Relaxed structures: AgIn2 with Co on 2 of 8 Ag sites and Bi on 2 of 16 In sites

The cell and atoms relaxed within their starting symmetry. The learned potential PET-MAD chose the sites of any additives.

The crystal (Ag6Bi2Co2In14), relaxed in r2SCAN:
{"group": "Cm", "cell": {"a": 13.685, "b": 11.202, "c": 9.691, "beta": 134.61}, "sites": [["Ag", "4b", 0.2403, 0.1276, 0.9753], ["Ag", "4b", 0.2482, 0.1337, 0.5012], ["Ag", "4b", 0.2595, 0.3742, 0.0092], ["Bi", "2a", 0.0107, 0.5, 0.3613], ["Bi", "2a", 0.1544, 0, 0.155], ["Co", "4b", 0.2518, 0.3923, 0.5018], ["In", "2a", 0.0037, 0.5, 0.6845], ["In", "2a", 0.0058, 0, 0.353], ["In", "2a", 0.1609, 0.5, 0.1715], ["In", "2a", 0.3365, 0.5, 0.826], ["In", "2a", 0.348, 0, 0.8425], ["In", "2a", 0.4844, 0.5, 0.6431], ["In", "4b", 0.0112, 0.2642, 0.1644], ["In", "4b", 0.1553, 0.2625, 0.6461], ["In", "4b", 0.3437, 0.2642, 0.3549], ["In", "4b", 0.4878, 0.2609, 0.8286]]}
